Relaxed structures from a DFT study of a Si dangling bond (backed by two O and one Si) near the interface of SiO2 on Si(001) (model 2)

They can include metastable forms and reference structures, such as a clean host or a free molecule. Learned potentials proposed many of the starting structures, and made any amorphous part.

A reaction's end (ClH7O84Si167), relaxed in r2SCAN:
259
Lattice="12.1738 0 0 0 12.1738 0 0.0833 -0.0539 29.9199" pbc="T T T"
H 12.122 8.181 0.055
Si 9.068 6.951 0.208
Si 7.022 10.748 0.549
Si 4.106 5.248 0.662
O 7.852 7.939 0.656
Si 0.93 0.406 0.816
O 8.599 5.58 0.931
H 3.519 1.232 1.124
Si 10.056 3.008 1.088
O 3.862 6.8 1.051
Si 11.164 7.755 1.09
O 2.041 11.421 1.138
Si 4.904 1.762 1.223
Si 0.021 4.094 1.217
Si 10.905 11.642 1.257
Si 7.314 8.839 1.94
O 2.985 9.099 1.881
Si 6.142 0.056 2.216
Si 8.732 4.591 2.231
Si 1.131 2.333 2.296
Si 4.734 3.762 2.369
Si 3.539 7.649 2.409
Si 9.917 1.15 2.48
Si 12.053 6.066 2.46
Si 10.991 9.654 2.464
Si 2.51 10.563 2.45
Si 6.737 4.271 3.533
Si 5.585 7.996 3.503
Si 7.927 0.661 3.635
Si 9.03 9.185 3.618
Si 4.349 11.495 3.614
Si 2.954 3.005 3.678
Si 1.795 6.674 3.7
Si 10.272 5.456 3.818
Si 0.634 10.221 3.825
Si 11.644 1.81 3.873
Si 6.128 6.124 4.894
Si 3.676 1.163 4.973
Si 7.307 2.477 4.989
Si 2.39 4.837 5.049
Si 9.638 7.347 5.042
Si 4.937 9.711 5.012
Si 8.49 10.991 5.015
Si 0.047 12.104 5.126
Si 10.971 3.654 5.155
Si 1.221 8.428 5.164
Si 5.486 1.827 6.348
Si 4.29 5.477 6.306
Si 1.893 0.561 6.415
Si 9.111 3.032 6.423
Si 7.855 6.701 6.402
Si 11.501 7.885 6.429
Si 3.102 9.091 6.4
Si 6.703 10.357 6.401
Si 10.334 11.537 6.4
Si 0.616 4.268 6.483
Si 6.095 0.009 7.735
Si 4.882 3.657 7.713
Si 3.68 7.269 7.743
Si 9.739 1.191 7.758
Si 1.25 2.396 7.768
Si 8.501 4.871 7.762
Si 12.142 6.087 7.814
Si 7.279 8.528 7.765
Si 10.938 9.726 7.777
Si 2.484 10.917 7.771
Si 7.921 0.58 9.107
Si 11.585 1.775 9.114
Si 3.068 3.035 9.112
Si 6.689 4.246 9.122
Si 1.833 6.711 9.118
Si 5.465 7.914 9.129
Si 9.109 9.117 9.122
Si 0.622 10.33 9.11
Si 4.293 11.569 9.118
Si 10.32 5.458 9.152
Si 3.67 1.201 10.489
Si 7.29 2.386 10.462
Si 10.946 3.596 10.46
Si 2.443 4.871 10.453
Si 6.101 6.096 10.472
Si 9.728 7.314 10.487
Si 1.227 8.533 10.502
Si 4.872 9.754 10.488
Si 8.528 10.943 10.487
Si 12.196 12.131 10.506
Si 9.119 2.956 11.809
Si 0.604 4.246 11.785
Si 4.276 5.478 11.811
Si 7.913 6.727 11.848
Si 11.547 7.936 11.849
Si 6.698 10.365 11.84
Si 1.861 0.563 11.871
Si 5.487 1.788 11.864
Si 3.046 9.184 11.862
Si 10.366 11.5 11.867
Si 1.251 2.437 13.137
Si 8.502 4.82 13.086
Si 12.127 6.067 13.125
Si 3.692 7.331 13.133
Si 9.715 1.132 13.207
Si 4.905 3.654 13.171
Si 7.355 8.597 13.216
Si 10.983 9.718 13.319
Si 2.432 10.942 13.345
Si 6.038 12.124 13.261
Si 11.601 1.791 14.448
Si 1.807 6.733 14.37
Si 3.085 3.033 14.497
Si 6.743 4.263 14.522
Si 10.274 5.422 14.456
Si 5.52 7.954 14.504
Si 7.875 0.514 14.595
Si 9.139 9.163 14.701
Si 4.269 11.497 14.745
Si 0.601 10.343 14.762
Si 2.545 4.977 15.686
Si 7.403 2.442 15.846
Si 10.972 3.598 15.772
Si 6.356 6.197 15.81
Si 9.405 7.107 15.861
Si 12.15 0.14 16.015
Si 3.67 1.277 15.959
Si 1.167 8.343 15.963
Si 4.862 9.565 16.106
Si 8.492 10.982 16.157
O 7.872 6.647 16.428
Si 0.612 4.48 16.944
Si 4.226 6.025 17.025
Si 11.492 7.283 17.111
Si 5.572 1.978 17.193
Si 9.353 2.604 17.183
Si 10.104 0.278 17.252
Si 1.797 0.902 17.34
Si 3.218 8.219 17.285
Si 6.751 9.943 17.534
O 12.126 5.851 17.595
O 5.316 3.318 18.081
O 6.045 0.835 18.239
H 2.165 11.946 18.231
Si 1.456 2.99 18.501
O 11.344 8.101 18.497
O 9.137 3.376 18.642
Si 4.266 4.39 18.692
O 3.018 8.534 18.891
O 2.887 3.595 19.026
Si 6.034 11.596 19.013
O 9.907 10.175 19.169
Si 7.289 8.373 19.337
O 8.851 7.853 19.406
Si 10.496 11.663 19.412
O 6.29 7.08 19.492
Si 10.258 8.654 19.533
O 4.541 11.384 19.622
O 0.47 2.914 19.786
O 12.068 11.682 19.866
O 4.867 4.924 20.094
Si 8.904 3.203 20.241
O 7.078 11.683 20.255
O 7.895 1.97 20.489
Si 2.966 8.334 20.5
H 7.029 9.204 20.529
Si 5.394 6.346 20.647
O 9.657 0.069 20.675
O 2.336 0.032 20.806
O 11.024 8.677 20.946
Si 8.122 0.462 21.028
O 10.313 2.879 20.959
O 8.243 4.489 20.979
O 4.104 7.276 20.987
O 1.476 7.903 20.951
Si 3.667 11.281 20.973
Si 11.897 2.746 21.201
O 3.265 9.743 21.217
Si 0.76 12.102 21.184
Si 12.222 7.908 21.713
O 0.173 1.308 21.782
O 11.729 6.374 21.784
O 6.297 5.967 21.947
O 4.564 11.738 22.232
O 0.132 3.852 22.286
Si 7.325 4.753 22.303
O 0.668 10.973 22.31
H 7.924 0.351 22.475
O 6.553 3.375 22.708
Cl 8.714 8.206 22.819
Si 12.005 5.289 22.936
O 0.12 8.623 23.176
H 7.628 8.291 23.511
O 8.201 5.132 23.617
Si 12.221 10.198 23.567
O 1.14 5.79 23.721
Si 4.585 0.009 23.78
O 4.954 1.572 23.798
O 10.718 10.761 23.797
O 10.789 5.303 23.981
Si 6.117 2.638 24.086
O 3.124 11.903 24.416
Si 9.425 4.77 24.616
O 5.683 11.381 24.642
O 7.353 1.86 24.807
O 9.597 3.163 24.758
O 8.191 10.687 24.803
O 0.958 10.47 24.887
O 3.238 5.208 25.007
O 5.594 6.379 24.96
O 6.356 8.875 24.963
Si 9.731 11.098 25.032
O 5.518 3.764 25.069
Si 1.653 5.4 25.186
O 9.687 0.538 25.251
Si 8.848 1.912 25.446
Si 6.72 10.408 25.375
Si 4.748 5.102 25.491
Si 2.378 10.969 25.496
O 0.971 3.975 25.604
Si 6.046 7.603 25.91
O 3.316 9.708 25.891
O 9.209 5.456 26.072
O 1.292 6.616 26.199
O 10.298 10.162 26.222
O 2.915 2.458 26.544
O 7.381 7.237 26.738
O 0.45 1.553 26.813
Si 1.377 2.907 26.761
O 2.145 11.75 26.889
O 8.743 2.224 27.027
O 4.865 7.93 26.956
O 6.649 10.524 27.002
O 4.742 5.164 27.108
H 3.621 2.633 27.175
Si 8.288 6.014 27.278
Si 3.722 9.007 27.303
O 12.015 8.496 27.495
Si 1.089 7.426 27.589
Si 11.122 9.866 27.568
Si 0.894 0.228 27.669
O 7.313 4.804 27.765
O 11.995 11.207 27.845
O 2.42 8.295 27.938
O 5.431 2.915 28.076
O 1.145 3.687 28.142
Si 5.775 4.507 28.149
O 5.498 0.296 28.271
O 4.395 10.065 28.342
Si 5.816 10.869 28.381
O 9.272 0.147 28.495
Si 8.865 1.716 28.539
O 9.162 6.584 28.522
O 0.914 6.273 28.732
O 9.998 9.78 28.761
Si 5.857 1.677 29.048
O 1.263 0.741 29.165
O 7.451 1.817 29.311
Si 1.309 4.782 29.296
O 9.873 2.643 29.397
O 5.49 5.125 29.606
Si 9.387 11.088 29.583
O 2.881 4.719 29.748

A reaction's end (ClH7O84Si167), relaxed in r2SCAN:
259
Lattice="12.1738 0 0 0 12.1738 0 0.0833 -0.0539 29.9199" pbc="T T T"
H 12.126 8.182 0.058
Si 9.071 6.949 0.21
Si 7.025 10.744 0.537
Si 4.106 5.247 0.668
O 7.853 7.933 0.662
Si 0.933 0.405 0.817
O 8.606 5.576 0.933
H 3.522 1.229 1.129
Si 10.061 3.007 1.094
O 3.866 6.799 1.057
Si 11.167 7.755 1.092
O 2.045 11.42 1.141
Si 4.908 1.757 1.224
Si 0.024 4.095 1.219
Si 10.908 11.64 1.26
Si 7.317 8.841 1.939
O 2.988 9.099 1.885
Si 6.148 0.051 2.211
Si 8.736 4.59 2.235
Si 1.135 2.333 2.296
Si 4.738 3.758 2.371
Si 3.543 7.649 2.414
Si 9.923 1.148 2.484
Si 12.058 6.066 2.463
Si 10.995 9.653 2.467
Si 2.514 10.563 2.453
Si 6.74 4.27 3.535
Si 5.59 7.998 3.506
Si 7.931 0.658 3.634
Si 9.033 9.185 3.619
Si 4.355 11.494 3.614
Si 2.958 3.003 3.68
Si 1.799 6.674 3.704
Si 10.278 5.456 3.822
Si 0.639 10.221 3.828
Si 11.651 1.81 3.875
Si 6.132 6.124 4.896
Si 3.682 1.161 4.975
Si 7.312 2.475 4.99
Si 9.642 7.348 5.045
Si 4.942 9.712 5.015
Si 8.495 10.991 5.016
Si 2.395 4.837 5.052
Si 0.054 12.105 5.129
Si 10.977 3.653 5.158
Si 1.226 8.428 5.168
Si 4.295 5.477 6.309
Si 1.9 0.56 6.418
Si 5.491 1.827 6.35
Si 9.117 3.029 6.425
Si 7.86 6.7 6.404
Si 11.505 7.885 6.433
Si 3.107 9.091 6.404
Si 6.708 10.357 6.404
Si 10.339 11.536 6.401
Si 0.622 4.268 6.487
Si 6.101 0.009 7.739
Si 4.888 3.657 7.716
Si 3.685 7.269 7.746
Si 9.744 1.188 7.761
Si 1.258 2.396 7.772
Si 8.506 4.869 7.763
Si 12.147 6.087 7.819
Si 7.284 8.529 7.767
Si 10.944 9.726 7.78
Si 2.49 10.917 7.775
Si 7.926 0.581 9.112
Si 11.593 1.77 9.116
Si 3.076 3.035 9.117
Si 6.696 4.244 9.125
Si 1.838 6.712 9.122
Si 5.471 7.915 9.132
Si 9.114 9.12 9.123
Si 0.628 10.329 9.115
Si 4.3 11.569 9.123
Si 10.323 5.457 9.154
Si 3.677 1.201 10.494
Si 7.295 2.385 10.469
Si 10.949 3.59 10.457
Si 2.45 4.873 10.457
Si 6.111 6.096 10.472
Si 9.733 7.318 10.487
Si 1.234 8.533 10.508
Si 4.879 9.755 10.494
Si 8.532 10.944 10.492
Si 0.032 12.128 10.514
Si 9.126 2.954 11.813
Si 0.605 4.239 11.779
Si 4.288 5.48 11.812
Si 6.704 10.366 11.849
Si 1.873 0.558 11.878
Si 5.492 1.786 11.873
Si 7.919 6.736 11.851
Si 11.551 7.937 11.851
Si 3.055 9.182 11.87
Si 10.369 11.502 11.871
Si 1.253 2.434 13.135
Si 8.517 4.829 13.079
Si 12.127 6.059 13.114
Si 3.712 7.331 13.139
Si 9.717 1.131 13.216
Si 4.909 3.656 13.174
Si 7.359 8.602 13.23
Si 10.983 9.72 13.321
Si 6.042 12.121 13.275
Si 2.452 10.939 13.358
Si 1.818 6.709 14.344
Si 11.605 1.793 14.453
Si 3.084 3.028 14.494
Si 6.756 4.277 14.507
Si 10.28 5.428 14.462
Si 5.53 7.963 14.532
Si 7.877 0.515 14.61
Si 9.144 9.168 14.715
Si 0.606 10.349 14.754
Si 4.289 11.485 14.778
Si 2.54 4.966 15.688
Si 7.412 2.465 15.831
Si 10.979 3.603 15.777
Si 6.37 6.196 15.813
Si 9.42 7.113 15.876
Si 1.178 8.331 15.905
Si 12.152 0.141 16.021
Si 3.669 1.279 15.96
Si 4.888 9.551 16.177
Si 8.494 10.982 16.181
O 7.882 6.654 16.441
Si 0.609 4.485 16.964
Si 4.234 6.006 17.016
Si 11.531 7.301 17.094
Si 5.577 2.004 17.162
Si 9.353 2.621 17.184
Si 10.103 0.284 17.255
Si 1.796 0.905 17.343
Si 3.183 8.179 17.264
O 12.136 5.866 17.612
Si 6.792 9.96 17.639
O 6.111 0.826 18.136
O 5.314 3.303 18.106
H 2.147 11.944 18.233
O 11.455 8.195 18.446
Si 1.453 2.985 18.518
O 9.14 3.42 18.631
Si 4.263 4.385 18.698
O 2.831 8.417 18.855
O 2.882 3.596 19.036
Si 5.997 11.67 19.03
O 8.98 7.744 19.245
O 9.879 10.152 19.189
H 5.001 9.165 19.253
Si 7.426 8.258 19.351
Si 10.452 11.652 19.412
O 6.383 7.006 19.495
Si 10.324 8.64 19.488
O 4.467 11.578 19.585
O 0.482 2.874 19.812
O 12.017 11.669 19.881
H 5.225 9.221 19.956
O 4.858 4.931 20.097
Si 8.901 3.262 20.231
O 6.97 11.816 20.31
O 7.886 2.038 20.479
Si 2.917 8.313 20.472
O 9.594 0.083 20.647
Si 5.406 6.345 20.647
O 2.269 0.088 20.815
O 4.119 7.304 20.932
O 11.024 8.633 20.93
Si 3.599 11.334 20.928
Si 8.086 0.537 21.039
O 10.306 2.93 20.953
O 8.241 4.545 20.975
O 1.477 7.85 21.036
O 3.186 9.783 21.074
Si 11.88 2.74 21.214
Si 0.701 12.1 21.198
Cl 7.39 9.062 21.279
Si 12.198 7.876 21.746
O 0.083 1.286 21.809
O 11.687 6.348 21.819
O 6.269 5.961 21.968
O 4.497 11.696 22.214
O 0.144 3.832 22.303
Si 7.341 4.788 22.319
O 0.651 10.95 22.306
H 7.932 0.446 22.492
O 6.625 3.392 22.759
Si 12.009 5.264 22.96
O 0.073 8.61 23.199
O 8.251 5.236 23.588
Si 12.207 10.189 23.574
Si 4.576 -0.004 23.75
O 4.965 1.558 23.72
O 1.151 5.786 23.718
O 10.704 10.752 23.794
O 10.823 5.262 24.038
Si 6.11 2.62 24.091
O 3.128 11.918 24.428
Si 9.418 4.778 24.621
O 5.693 11.376 24.591
O 9.515 3.162 24.726
O 8.194 10.638 24.756
O 7.306 1.822 24.855
O 6.319 8.866 24.949
O 0.957 10.472 24.882
O 3.239 5.227 25.014
O 5.625 6.335 24.964
Si 9.712 11.089 25.027
O 5.471 3.724 25.071
O 9.653 0.529 25.247
Si 1.654 5.403 25.189
Si 6.714 10.384 25.331
Si 8.815 1.902 25.452
Si 4.745 5.086 25.498
Si 2.379 10.969 25.494
O 0.983 3.973 25.605
Si 6.05 7.591 25.885
O 3.314 9.703 25.876
O 9.201 5.451 26.081
O 1.276 6.618 26.196
O 10.287 10.165 26.222
O 2.92 2.448 26.552
O 7.381 7.247 26.736
O 0.455 1.553 26.814
Si 1.385 2.905 26.764
O 4.85 7.896 26.927
O 2.143 11.74 26.892
O 8.76 2.231 27.032
O 6.658 10.544 26.962
O 4.729 5.144 27.116
H 3.63 2.642 27.174
Si 8.279 6.021 27.281
Si 3.729 8.991 27.28
O 12.012 8.5 27.494
Si 1.087 7.429 27.587
Si 11.117 9.869 27.567
Si 0.894 0.226 27.669
O 7.306 4.809 27.766
O 11.989 11.21 27.842
O 2.421 8.296 27.927
O 5.436 2.909 28.082
O 1.149 3.689 28.143
Si 5.771 4.502 28.154
O 5.5 0.29 28.268
O 4.416 10.047 28.313
Si 5.83 10.863 28.348
O 9.28 0.148 28.498
Si 8.872 1.716 28.543
O 9.158 6.585 28.524
O 0.917 6.276 28.732
O 9.999 9.78 28.763
Si 5.861 1.668 29.047
O 1.264 0.737 29.166
O 7.455 1.81 29.31
Si 1.31 4.785 29.297
O 9.875 2.644 29.404
O 5.49 5.122 29.611
Si 9.389 11.089 29.585
O 2.88 4.72 29.754

A reaction's end (ClH7O84Si167), relaxed in r2SCAN:
259
Lattice="12.1738 0 0 0 12.1738 0 0.0833 -0.0539 29.9199" pbc="T T T"
H 12.13 8.182 0.06
Si 9.073 6.954 0.223
O 7.865 7.967 0.637
Si 7.011 10.763 0.556
Si 4.1 5.258 0.675
Si 0.931 0.406 0.813
O 8.575 5.611 0.978
Si 10.04 3.016 1.085
O 3.868 6.813 1.052
Si 11.171 7.757 1.096
O 2.045 11.426 1.144
H 3.524 1.245 1.16
Si 0.01 4.093 1.218
Si 4.908 1.779 1.259
Si 10.904 11.643 1.256
Si 7.319 8.848 1.932
O 2.99 9.107 1.888
Si 6.146 0.064 2.232
Si 8.728 4.595 2.25
Si 1.13 2.336 2.291
Si 4.729 3.781 2.389
Si 3.544 7.656 2.413
Si 9.917 1.154 2.476
Si 12.056 6.065 2.463
Si 10.997 9.658 2.466
Si 2.515 10.57 2.456
Si 6.736 4.276 3.548
Si 5.594 8.001 3.501
Si 7.934 0.665 3.642
Si 9.033 9.188 3.615
Si 4.352 11.5 3.621
Si 2.948 3.01 3.683
Si 1.799 6.676 3.7
Si 10.279 5.457 3.826
Si 0.639 10.225 3.827
Si 11.646 1.813 3.868
Si 6.134 6.134 4.9
Si 3.677 1.168 4.975
Si 7.311 2.48 4.995
Si 9.642 7.352 5.042
Si 4.944 9.714 5.013
Si 8.497 10.993 5.015
Si 2.392 4.843 5.053
Si 0.05 12.109 5.124
Si 10.979 3.654 5.157
Si 1.226 8.431 5.163
Si 5.489 1.831 6.348
Si 4.295 5.482 6.305
Si 1.896 0.565 6.413
Si 9.118 3.036 6.423
Si 7.862 6.708 6.403
Si 11.506 7.889 6.427
Si 3.109 9.093 6.398
Si 6.709 10.361 6.401
Si 10.339 11.54 6.399
Si 0.62 4.273 6.485
Si 6.101 0.014 7.733
Si 4.889 3.663 7.71
Si 3.686 7.273 7.742
Si 9.744 1.195 7.754
Si 1.256 2.4 7.765
Si 8.511 4.877 7.758
Si 12.148 6.093 7.812
Si 7.287 8.535 7.765
Si 10.944 9.73 7.776
Si 2.489 10.921 7.766
Si 7.928 0.587 9.103
Si 11.59 1.78 9.108
Si 3.075 3.04 9.105
Si 6.699 4.25 9.114
Si 10.327 5.465 9.149
Si 1.84 6.715 9.114
Si 5.473 7.918 9.125
Si 9.117 9.123 9.121
Si 0.629 10.334 9.106
Si 4.298 11.574 9.112
Si 2.451 4.874 10.447
Si 3.677 1.209 10.48
Si 7.3 2.393 10.457
Si 10.955 3.601 10.452
Si 6.116 6.099 10.463
Si 9.737 7.32 10.485
Si 1.235 8.537 10.497
Si 4.879 9.759 10.48
Si 8.536 10.951 10.482
Si 0.03 12.137 10.498
Si 9.13 2.965 11.802
Si 0.611 4.248 11.777
Si 4.291 5.478 11.795
Si 7.924 6.729 11.845
Si 11.556 7.942 11.845
Si 6.705 10.371 11.83
Si 1.868 0.573 11.858
Si 5.494 1.796 11.854
Si 3.054 9.188 11.853
Si 10.375 11.508 11.859
Si 1.26 2.443 13.132
Si 8.517 4.824 13.087
Si 12.135 6.069 13.115
Si 3.713 7.331 13.11
Si 9.73 1.143 13.196
Si 4.916 3.66 13.164
Si 7.367 8.605 13.203
Si 6.042 12.131 13.246
Si 10.993 9.728 13.311
Si 2.439 10.953 13.326
Si 1.831 6.726 14.338
Si 11.612 1.798 14.447
Si 3.096 3.039 14.49
Si 6.753 4.266 14.518
Si 10.288 5.429 14.459
Si 5.532 7.96 14.486
Si 7.884 0.526 14.568
Si 9.149 9.169 14.689
Si 0.615 10.36 14.748
Si 4.27 11.509 14.727
Si 2.556 4.983 15.678
Si 7.407 2.436 15.837
Si 10.99 3.605 15.777
Si 6.374 6.209 15.794
Si 9.428 7.122 15.862
Si 1.206 8.349 15.906
Si 12.163 0.15 16.019
Si 3.671 1.282 15.952
Si 4.861 9.576 16.076
Si 8.496 11 16.123
O 7.888 6.659 16.418
Si 0.629 4.493 16.954
Si 4.242 6.043 17.003
Si 11.552 7.31 17.064
Si 10.104 0.275 17.238
Si 5.575 1.969 17.186
Si 9.357 2.607 17.168
Si 3.223 8.231 17.264
Si 1.804 0.929 17.351
Si 6.755 9.96 17.479
O 12.146 5.873 17.587
O 5.329 3.321 18.056
H 2.172 11.967 18.233
O 6.014 0.826 18.253
O 11.492 8.2 18.42
Si 1.487 3.026 18.532
O 9.116 3.387 18.618
Si 4.306 4.416 18.672
O 2.983 8.549 18.863
O 2.923 3.637 19.04
Si 6 11.577 19.006
O 8.984 7.714 19.107
O 9.891 10.127 19.148
Si 7.454 8.351 19.16
Si 10.315 8.604 19.427
Si 10.465 11.622 19.386
O 6.345 7.201 19.519
O 4.514 11.337 19.619
O 0.52 2.96 19.833
O 12.032 11.645 19.849
O 4.972 4.972 20.033
Si 8.893 3.202 20.215
H 7.565 9.277 20.278
O 7.002 11.676 20.302
O 7.882 1.962 20.451
Si 2.932 8.321 20.47
O 9.608 0.023 20.642
Si 5.434 6.407 20.623
O 2.295 0.015 20.78
O 10.309 2.858 20.909
O 4.076 7.255 20.919
O 1.442 7.869 20.916
O 10.96 8.559 20.897
Si 8.097 0.466 21.015
O 8.24 4.481 20.969
Si 3.621 11.263 20.967
Si 11.886 2.735 21.206
O 3.2 9.729 21.206
Si 0.723 12.074 21.164
H 6.484 10.227 21.604
Si 12.188 7.853 21.682
O 0.132 1.278 21.756
O 11.73 6.31 21.789
O 6.314 5.992 21.93
O 4.505 11.761 22.22
Si 7.329 4.772 22.295
O 0.627 10.95 22.294
O 0.071 3.797 22.353
Cl 6.286 9.209 22.371
H 7.916 0.373 22.466
O 6.568 3.396 22.727
Si 11.997 5.257 22.972
O 0.073 8.591 23.133
Si 12.193 10.161 23.548
O 8.233 5.198 23.576
O 1.148 5.758 23.727
Si 4.564 0.006 23.78
O 4.941 1.572 23.778
O 10.683 10.706 23.79
O 10.797 5.322 24.038
Si 6.104 2.635 24.086
O 3.106 11.881 24.416
Si 9.408 4.787 24.619
O 9.552 3.175 24.735
O 5.669 11.399 24.654
O 7.331 1.845 24.807
O 8.171 10.665 24.804
O 0.947 10.423 24.859
O 3.24 5.211 25.032
O 5.606 6.378 25.007
Si 9.706 11.089 25.026
O 5.506 3.757 25.073
O 6.305 8.893 25.148
O 9.673 0.536 25.21
Si 1.654 5.395 25.203
Si 8.832 1.907 25.43
Si 6.701 10.427 25.413
Si 4.751 5.098 25.511
Si 2.36 10.932 25.485
O 0.973 3.973 25.629
O 3.297 9.675 25.898
Si 6.014 7.584 26.006
O 9.159 5.457 26.076
O 1.283 6.624 26.199
O 10.282 10.179 26.229
O 2.911 2.429 26.55
O 0.441 1.543 26.82
Si 1.379 2.891 26.774
O 7.331 7.206 26.858
O 2.115 11.721 26.872
O 8.75 2.212 27.013
O 4.79 7.856 27.024
O 6.667 10.64 27.037
O 4.745 5.141 27.128
H 3.621 2.614 27.174
Si 8.271 5.982 27.323
Si 3.688 8.987 27.323
O 11.972 8.48 27.49
Si 1.058 7.425 27.593
Si 11.099 9.862 27.575
Si 0.883 0.211 27.669
O 7.32 4.752 27.807
O 11.984 11.193 27.861
O 2.364 8.32 27.965
O 5.402 2.905 28.101
O 1.161 3.664 28.161
Si 5.771 4.488 28.174
O 5.396 0.301 28.334
O 4.39 10.05 28.337
Si 5.787 10.89 28.4
O 9.29 0.151 28.499
Si 8.855 1.711 28.53
O 9.182 6.538 28.547
O 0.889 6.258 28.723
O 9.976 9.777 28.767
Si 5.829 1.673 29.076
O 1.268 0.726 29.16
O 7.432 1.779 29.287
Si 1.301 4.777 29.302
O 9.838 2.66 29.396
O 5.487 5.12 29.625
Si 9.378 11.092 29.587
O 2.87 4.735 29.765
